Relaxed structures from a DFT study of Cl on O's site in a stack of amorphous HfO2 and amorphous SiO2 between TiN(001) electrodes with 1.7 more O per nm²

They can include metastable forms and reference structures, such as a clean host or a free molecule. Learned potentials proposed many of the starting structures, and made any amorphous part.

A periodic cell (ClHf35N65O121Si24Ti65), relaxed in r2SCAN:
311
Lattice="10.79 0 0 0 10.79 0 -0.2897 2.055 31.5144" pbc="T T T"
N 6.386 0.299 0.023
N 3.937 1.946 0.034
N 5.539 4.417 0.015
N 7.185 6.874 0.039
N 4.686 8.551 0.037
N 8.867 9.411 0.011
N 2.251 10.223 0.018
N 8.062 2.739 0.088
Ti 3.49 4.015 0.13
N 9.702 5.275 0.054
Ti 1.004 5.693 0.119
Ti 5.124 6.489 0.125
Ti 2.65 8.144 0.123
Ti 4.316 10.631 0.056
Ti 5.963 2.332 0.153
N 0.159 9.828 2.048
Ti 6.418 0.263 2.123
N 8.479 0.689 2.076
Ti 10.554 1.099 2.057
N 1.819 1.515 2.063
Ti 3.873 1.915 2.118
N 5.983 2.342 2.118
Ti 8.107 2.755 2.105
N 10.133 3.177 2.071
Ti 1.379 3.543 2.111
N 3.482 4.003 2.114
Ti 5.592 4.426 2.144
N 7.634 4.824 2.09
Ti 9.678 5.244 2.092
N 0.982 5.666 2.091
Ti 3.059 6.075 2.114
N 5.145 6.499 2.105
Ti 7.251 6.918 2.109
N 9.288 7.33 2.06
Ti 0.525 7.77 2.111
N 2.639 8.164 2.098
Ti 4.74 8.587 2.125
N 6.811 8.986 2.05
Ti 8.881 9.416 2.079
Ti 2.212 10.272 2.088
N 4.316 10.648 2.098
N 10.546 1.105 4.212
N 3.895 1.933 4.247
Ti 5.974 2.343 4.212
N 8.057 2.757 4.231
N 1.403 3.587 4.213
Ti 3.481 4.007 4.227
N 9.704 5.246 4.197
Ti 0.995 5.671 4.19
N 3.067 6.083 4.242
Ti 5.135 6.494 4.218
N 7.22 6.907 4.202
Ti 9.289 7.321 4.237
N 0.576 7.748 4.199
Ti 2.651 8.161 4.21
N 4.738 8.575 4.217
Ti 6.812 9 4.157
N 8.882 9.406 4.18
Ti 0.171 9.828 4.216
N 2.236 10.24 4.239
Ti 4.31 10.65 4.23
N 6.401 11.055 4.214
Ti 8.471 0.692 4.27
Ti 1.833 1.518 4.262
Ti 10.127 3.168 4.268
N 5.564 4.422 4.254
Ti 7.641 4.816 4.258
N 8.475 0.679 6.338
Ti 10.552 1.077 6.347
N 5.981 2.338 6.34
Ti 1.407 3.595 6.326
N 3.479 4.021 6.325
Ti 9.694 5.245 6.297
N 0.983 5.673 6.324
N 5.146 6.502 6.34
Ti 7.198 6.931 6.297
N 9.294 7.321 6.296
Ti 0.585 7.763 6.292
N 2.664 8.163 6.31
Ti 4.764 8.56 6.306
N 6.814 8.987 6.318
Ti 8.877 9.396 6.284
N 0.16 9.816 6.346
N 4.325 10.647 6.332
Ti 6.414 11.029 6.299
N 1.825 1.518 6.351
Ti 3.908 1.951 6.41
Ti 8.04 2.744 6.358
N 10.121 3.167 6.365
Ti 5.56 4.441 6.378
N 7.635 4.832 6.364
Ti 3.067 6.095 6.387
Ti 2.234 10.228 6.406
Ti 9.28 7.33 8.302
Ti 4.413 10.568 8.325
Ti 8.461 0.624 8.386
Ti 1.768 1.584 8.398
Ti 6.016 2.292 8.398
Ti 10.132 3.199 8.392
Ti 3.411 4.024 8.373
Ti 7.721 4.82 8.421
N 9.695 5.241 8.407
Ti 0.885 5.672 8.395
Ti 5.227 6.637 8.411
N 7.214 6.935 8.381
N 0.566 7.737 8.405
Ti 2.632 8.165 8.366
N 4.79 8.596 8.411
N 8.895 9.377 8.365
Ti 0.131 9.743 8.43
N 6.404 11.047 8.415
N 3.898 1.921 8.508
N 1.382 3.617 8.453
N 5.556 4.45 8.539
N 3.04 6.095 8.536
N 10.562 1.09 8.56
N 8.063 2.722 8.566
Ti 6.86 9.029 8.739
N 2.281 10.25 8.706
O 2.845 8.138 10.443
O 8.606 11.424 10.447
O 5.897 2.48 10.529
O 4.997 6.441 10.548
O 7.066 9.255 10.531
O 0.195 9.841 10.483
O 1.733 1.923 10.632
Hf 3.858 1.951 10.612
O 3.467 4.029 10.59
O 7.604 4.51 10.551
O 0.98 5.624 10.59
Hf 5.664 4.606 10.707
Hf 2.985 6.216 10.679
Cl 8.863 7.059 10.682
O 10.11 3.006 10.766
Hf 2.209 9.886 10.867
Hf 10.649 0.941 11.07
Hf 7.978 2.54 11.071
O 4.05 10.775 11.245
Hf 1.01 3.862 11.529
Hf 7.994 10.088 12.036
O 6.904 1.068 12.477
Hf 10.38 6.985 12.451
O 1.397 7.758 12.528
O 1.368 11.02 12.483
O 9.426 1.113 12.666
O 4.184 2.112 12.664
O 2.703 5.331 12.693
O 5.344 4.479 12.871
O 10.574 4.923 12.859
O 9.498 8.835 12.921
O 8.03 3.404 12.953
O 6.251 9.46 13.011
O 7.446 6.576 13.183
Hf 4.997 11.067 13.188
O 1.635 2.948 13.371
O 4.298 7.559 13.712
Hf 3.592 3.734 13.763
Hf 7.008 4.83 13.954
Hf 2.49 6.985 13.991
Hf 8.062 1.711 14.194
Hf 6.226 7.812 14.171
Hf 1.85 0.993 14.297
O 3.389 10.306 14.273
O 10.198 6.867 14.47
O 8.313 10.428 14.504
Hf 10.535 4.695 14.867
Hf 9.839 9.009 14.937
O 5.998 11.578 14.941
O 3.566 1.997 14.997
O 9.748 2.791 15.057
O 0.249 10.737 15.057
O 1.649 5.479 15.185
O 6.757 3.154 15.296
O 6.052 6.107 15.296
O 1.683 8.361 15.363
O 4.242 4.221 15.649
O 7.963 8.165 15.625
O 8.503 5.043 15.667
O 5.478 9.034 15.794
Hf 3.509 9.246 16.127
O 1.297 2.072 16.245
Hf 5.057 2.21 16.264
Hf 7.112 10.237 16.259
O 8.183 1.413 16.358
O 3.432 7.019 16.395
Hf 10.263 1.159 16.564
O 10.302 7.912 16.814
O 10.632 5.395 16.91
Hf 4.939 5.692 16.852
Hf 1.347 6.84 16.855
O 3.159 10.964 16.936
Hf 8.612 6.678 16.975
O 9.23 10.111 16.955
Hf 8.045 3.363 17.061
O 6.012 11.526 17.515
O 6.089 3.986 17.578
O 6.681 6.758 17.739
O 9.887 2.807 17.787
Hf 2.188 1.621 18.012
O 4.053 2.595 18.117
O 1.485 8.525 18.202
O 7.006 9.359 18.193
O 0.515 11.106 18.151
O 8.607 4.952 18.399
O 4.115 9.025 18.505
Hf 10.296 9.25 18.451
Hf 0.026 4.332 18.702
O 1.559 5.836 18.684
O 4.387 6.274 18.739
O 7.439 2.262 18.983
O 9.097 7.48 19.044
O 1.491 3.16 19.124
Hf 5.71 7.956 19.059
Hf 7.003 11.047 19.291
Hf 5.673 3.17 19.359
Hf 2.522 9.244 19.734
O 8.985 10.426 19.93
O 2.737 11.369 19.891
Hf 2.904 5.817 20.151
Hf 8.363 5.968 20.19
O 5.336 12.07 20.152
O 0.439 9.373 20.414
O 6.97 4.339 20.617
O 10.118 4.827 20.634
O 6.287 9.445 20.594
O 4.52 4.562 20.664
O 6.253 6.714 20.654
O 3.075 7.667 20.73
Si 3.927 11.745 20.918
Si 9.99 10.112 21.202
Si 5.839 5.281 21.338
O 1.687 5.228 21.623
O 4.14 10.3 21.644
O 3.754 2.191 21.939
Si 0.274 4.607 22.028
Si 5.691 9.857 22.039
O 10.539 11.411 21.953
O 8.348 6.262 22.109
O 0.399 3.038 22.349
O 9.27 9.131 22.275
O 6.524 11.175 22.51
O 5.71 5.229 22.924
Si 0.444 1.596 23.034
O 5.64 8.766 23.212
O 10.337 5.243 23.324
O 1.978 11.92 23.318
Si 3.364 1.925 23.527
O 6.558 2.834 23.529
Si 8.89 5.94 23.583
O 0.626 8.507 23.597
Si 9.801 8.704 23.766
Si 6.224 12.073 23.855
O 3.182 9.219 24.002
Si 6.391 4.344 24.124
O 4.619 11.882 24.13
O 9.095 7.365 24.31
O 7.845 5 24.4
O 3.18 3.221 24.462
Si 4.609 8.59 24.456
O 10.515 12.262 24.468
Si 1.752 8.914 24.698
O 4.326 7.03 24.776
O 9.54 9.875 24.833
O 7.093 11.494 25.038
O 5.392 4.288 25.393
O 1.25 10.245 25.444
Si -0.211 10.957 25.458
O 1.952 7.686 25.737
Si 3.839 3.946 25.781
O 5.13 9.223 25.848
Si 3.286 6.818 26.033
O 2.955 5.265 26.062
Si 7.167 11.597 26.667
O 7.885 2.224 26.939
O 10.259 11.363 26.948
O 7.871 10.218 27.132
O 3.756 3.149 27.161
O 5.631 11.754 27.174
O 3.998 7.402 27.372
Si 4.919 8.751 27.418
O 8.216 4.823 27.567
O 8.671 7.508 27.589
O 1.709 12.455 27.624
O 10.192 3.032 27.804
Si 8.591 3.283 27.959
Si 0.13 12.39 28.026
O 6.32 8.481 28.128
Si 7.911 8.892 28.096
O 4.167 9.919 28.27
Si 2.827 2.565 28.372
Si 8.536 6.135 28.511
Si 5.01 11.297 28.603
O 3.935 12.411 29.2
O 8.097 2.924 29.448
O 2.084 3.535 29.394
O 9.802 5.651 29.419
O 8.678 9.298 29.449
O 7.339 6.509 29.539
O -0.078 11.824 29.492
O 6.25 11.069 29.561
Ti 9.896 5.27 31.245
Ti 8.151 2.778 31.269
Ti 1.617 3.585 31.276
Ti 8.961 9.358 31.264
Ti -0.131 11.851 31.34
Ti 7.297 6.857 31.353
Ti 6.51 11.062 31.435
N 10.272 3.198 31.49
N 1.138 5.649 31.487
N 2.777 8.134 31.479
N 0.283 9.775 31.495

A periodic cell (Hf35N65O122Si24Ti65), relaxed in r2SCAN:
311
Lattice="10.79 0 0 0 10.79 0 -0.2897 2.055 31.5144" pbc="T T T"
N 6.399 0.262 0.031
N 3.948 1.912 0.033
N 5.55 4.385 0.006
N 4.699 8.519 0.04
N 8.874 9.378 0.019
N 2.257 10.189 0.017
Ti 5.977 2.3 0.148
N 8.072 2.713 0.087
Ti 3.501 3.983 0.126
N 9.713 5.245 0.058
Ti 1.016 5.659 0.121
Ti 5.132 6.459 0.128
N 7.2 6.85 0.054
Ti 2.661 8.109 0.124
Ti 4.324 10.601 0.06
Ti 6.433 0.23 2.126
N 8.491 0.655 2.083
Ti 10.562 1.066 2.056
N 1.827 1.483 2.055
Ti 3.879 1.874 2.114
N 5.996 2.307 2.111
Ti 8.127 2.718 2.105
N 10.143 3.143 2.073
Ti 1.384 3.509 2.113
N 3.493 3.969 2.102
Ti 5.612 4.394 2.147
N 7.647 4.793 2.091
Ti 9.682 5.218 2.106
N 0.992 5.633 2.095
Ti 3.069 6.044 2.107
N 5.157 6.465 2.104
Ti 7.261 6.889 2.107
N 9.299 7.298 2.075
Ti 0.534 7.734 2.118
N 2.648 8.129 2.095
Ti 4.759 8.555 2.134
N 6.825 8.953 2.075
Ti 8.891 9.377 2.093
N 0.166 9.792 2.06
Ti 2.22 10.236 2.096
N 4.327 10.613 2.099
N 10.556 1.07 4.214
N 3.905 1.897 4.231
Ti 5.994 2.302 4.208
N 8.07 2.723 4.234
N 1.413 3.551 4.21
Ti 3.484 3.973 4.202
N 5.576 4.385 4.227
N 9.717 5.216 4.218
Ti 1.008 5.639 4.194
N 3.078 6.047 4.234
Ti 5.149 6.459 4.198
N 7.237 6.872 4.23
N 0.587 7.714 4.211
Ti 2.659 8.12 4.207
N 4.751 8.535 4.22
Ti 6.834 8.959 4.214
N 8.896 9.367 4.206
Ti 0.173 9.789 4.242
N 2.247 10.204 4.226
Ti 4.33 10.618 4.22
N 6.415 11.022 4.222
Ti 8.485 0.658 4.275
Ti 1.838 1.476 4.259
Ti 10.134 3.136 4.266
Ti 7.658 4.793 4.258
Ti 9.306 7.289 4.253
N 1.834 1.478 6.343
N 5.99 2.307 6.326
Ti 1.398 3.553 6.316
N 3.485 3.977 6.31
Ti 5.576 4.394 6.307
Ti 9.718 5.215 6.317
N 1.001 5.636 6.343
N 5.165 6.458 6.316
Ti 0.587 7.716 6.313
N 2.676 8.125 6.314
Ti 4.773 8.523 6.297
Ti 8.905 9.359 6.317
N 4.34 10.609 6.328
Ti 6.427 11.007 6.32
N 8.487 0.649 6.362
Ti 10.56 1.055 6.356
Ti 3.913 1.917 6.374
Ti 8.056 2.732 6.375
N 10.13 3.136 6.382
N 7.65 4.794 6.361
Ti 3.095 6.046 6.386
Ti 7.225 6.865 6.372
N 9.31 7.285 6.363
N 6.836 8.947 6.368
N 0.178 9.781 6.353
Ti 2.25 10.19 6.357
Ti 4.416 10.558 8.319
Ti 8.46 0.617 8.423
Ti 1.794 1.489 8.401
Ti 5.989 2.326 8.402
Ti 10.178 3.177 8.438
N 1.393 3.565 8.409
Ti 3.435 3.994 8.367
N 5.552 4.391 8.356
Ti 7.661 4.75 8.447
N 9.731 5.204 8.418
Ti 0.939 5.668 8.417
Ti 5.184 6.461 8.398
Ti 9.343 7.275 8.445
N 0.594 7.714 8.434
Ti 2.695 8.134 8.387
N 4.798 8.551 8.36
N 8.912 9.358 8.402
Ti 0.155 9.729 8.415
N 6.407 11.016 8.446
N 3.905 1.895 8.492
N 3.079 6.052 8.531
N 7.243 6.858 8.546
Ti 6.849 8.995 8.511
N 10.563 1.05 8.56
N 8.07 2.717 8.612
N 2.304 10.178 8.607
O 2.941 8.124 10.338
O 5.889 2.46 10.428
O 8.541 0.687 10.484
O 1.862 1.385 10.45
O 7.637 4.737 10.51
O 5.195 6.427 10.538
O 9.224 7.171 10.518
Hf 3.878 2.124 10.646
O 3.063 3.999 10.568
O 7.057 8.875 10.584
O 0.216 9.746 10.568
O 10.303 3.039 10.745
O 0.963 5.961 10.729
Hf 3.243 6.13 10.669
Hf 7.205 6.733 10.762
Hf 7.779 2.733 10.99
Hf 2.335 9.97 10.967
Hf 10.618 1 11.151
O 4.127 10.88 11.297
Hf 0.873 4.237 11.728
Hf 10.626 7.94 11.664
Hf 7.73 10.189 11.937
O 1.744 8.504 12.331
O 6.799 1.19 12.477
O 4.092 2.321 12.645
O 9.304 9.151 12.636
O 1.316 11.176 12.579
O 9.422 1.275 12.712
O 2.646 5.466 12.652
O 7.953 3.481 12.898
O 7.157 6.701 12.879
O 6.059 9.562 13.021
O 10.525 4.782 13.19
O 5.304 4.627 13.274
Hf 4.893 11.307 13.29
O 1.592 3.044 13.592
O -0.081 7.46 13.69
Hf 2.116 7.211 13.804
Hf 3.605 3.939 13.887
Hf 7.091 4.913 13.971
O 4.055 7.612 13.951
Hf 5.968 7.89 14.144
Hf 8.004 1.747 14.159
O 3.378 10.306 14.254
Hf 1.885 0.94 14.42
O 8.287 10.496 14.473
Hf 9.811 9.023 14.731
O 3.698 1.998 14.948
Hf 0.315 4.051 14.937
O 6.046 11.628 14.969
O 1.794 5.577 15.076
O 0.228 10.71 15.075
O 9.579 2.724 15.201
O 6.799 3.217 15.288
O 6.146 6.228 15.369
O 7.979 8.165 15.419
O 1.719 8.347 15.454
O 8.5 5.121 15.704
O 4.18 4.237 15.831
O 5.481 9.058 15.795
Hf 3.488 9.171 16.149
O 1.202 2.214 16.158
Hf 5.137 2.272 16.292
Hf 7.114 10.248 16.25
O 8.108 1.368 16.502
Hf 10.17 1.083 16.601
O 3.448 7.048 16.645
O 10.268 7.674 16.649
O 0.177 4.989 16.811
Hf 1.388 6.711 16.833
O 2.913 10.942 16.769
Hf 4.959 5.742 16.896
Hf 8.431 6.735 16.866
O 9.239 9.989 16.877
Hf 8.138 3.427 17.015
O 5.917 11.495 17.518
O 6.137 3.992 17.581
O 6.652 6.798 17.838
O 9.866 2.716 17.872
Hf 2.174 1.619 17.984
O 4.047 2.562 18.105
O 0.501 11.094 18.12
O 1.409 8.465 18.175
O 6.983 9.357 18.175
O 8.717 5.011 18.342
O 4.063 9.075 18.445
Hf 10.262 9.141 18.391
Hf 0.05 4.27 18.706
O 1.524 5.847 18.754
O 4.426 6.231 18.822
O 7.406 2.267 19.032
O 9.085 7.535 19.027
Hf 5.643 8.001 19.108
O 1.515 3.108 19.152
Hf 6.965 11.076 19.266
Hf 5.67 3.199 19.363
Hf 2.447 9.251 19.672
O 2.731 11.367 19.831
O 8.958 10.437 19.875
Hf 2.897 5.837 20.185
Hf 8.379 5.997 20.154
O 5.309 12.1 20.16
O 0.405 9.38 20.364
O 6.969 4.412 20.563
O 10.122 4.861 20.636
O 6.24 9.488 20.583
O 4.515 4.566 20.716
O 6.235 6.781 20.698
O 3.088 7.718 20.688
Si 3.892 11.765 20.892
Si 9.96 10.135 21.142
Si 5.839 5.326 21.334
O 1.69 5.247 21.665
O 4.105 10.339 21.653
O 3.689 2.207 21.915
O 10.523 11.424 21.912
Si 0.264 4.629 22.032
Si 5.654 9.894 22.035
O 8.35 6.265 22.083
O 9.257 9.153 22.233
O 0.384 3.053 22.337
O 6.512 11.193 22.508
O 5.731 5.249 22.924
Si 0.42 1.604 23.005
O 5.614 8.791 23.2
O 10.326 5.255 23.332
O 1.949 11.923 23.316
Si 3.333 1.936 23.507
O 6.564 2.847 23.53
Si 8.878 5.955 23.564
O 0.607 8.516 23.573
Si 9.78 8.723 23.724
Si 6.21 12.09 23.848
O 3.162 9.228 24
Si 6.392 4.358 24.121
O 4.602 11.908 24.111
O 9.069 7.39 24.277
O 7.843 5.017 24.402
Si 4.591 8.598 24.444
O 10.487 12.266 24.44
O 3.157 3.226 24.454
Si 1.728 8.915 24.68
O 4.308 7.037 24.762
O 9.517 9.886 24.802
O 7.07 11.497 25.035
O 5.38 4.29 25.384
O 1.224 10.243 25.431
Si -0.232 10.962 25.43
O 1.929 7.683 25.718
Si 3.827 3.946 25.768
O 5.12 9.223 25.842
Si 3.267 6.819 26.015
O 2.944 5.265 26.057
Si 7.161 11.585 26.66
O 7.886 2.207 26.947
O 10.248 11.364 26.927
O 7.864 10.204 27.129
O 3.746 3.145 27.151
O 5.63 11.745 27.18
O 3.979 7.401 27.358
Si 4.91 8.741 27.406
O 8.216 4.802 27.576
O 8.669 7.491 27.587
O 1.71 12.433 27.627
O 10.195 3.015 27.821
Si 8.593 3.262 27.966
Si 0.129 12.367 28.017
O 6.312 8.461 28.117
Si 7.903 8.874 28.088
O 4.166 9.905 28.272
Si 2.829 2.55 28.364
Si 8.54 6.117 28.508
Si 5.008 11.282 28.602
O 3.939 12.4 29.199
O 2.085 3.513 29.396
O 9.807 5.635 29.419
O 8.668 9.273 29.449
O 8.101 2.898 29.457
O 7.345 6.492 29.541
O -0.079 11.786 29.482
O 6.248 11.047 29.563
Ti 9.9 5.249 31.242
Ti 8.167 2.743 31.277
Ti 1.618 3.555 31.269
Ti 8.965 9.327 31.261
Ti -0.117 11.816 31.326
Ti 7.305 6.82 31.353
Ti 6.518 11.035 31.424
N 10.284 3.161 31.491
N 1.146 5.617 31.485
N 2.784 8.103 31.473
N 0.288 9.747 31.505
